Relaxed crystal structures

Pb2TmSbO6 (C2/c), relaxed in r2SCAN:
{"group": "C2/c", "cell": {"a": 10.132, "b": 5.83, "c": 10.116, "beta": 108.8}, "sites": [["Pb", "8f", 0.1313, 0.2153, 0.628], ["Tm", "4e", 0, 0.2529, 0.25], ["Sb", "4c", 0.25, 0.25, 0], ["O", "8f", 0.1014, 0.2089, 0.0884], ["O", "8f", 0.1462, 0.0315, 0.8521], ["O", "8f", 0.1535, 0.488, 0.381]]}
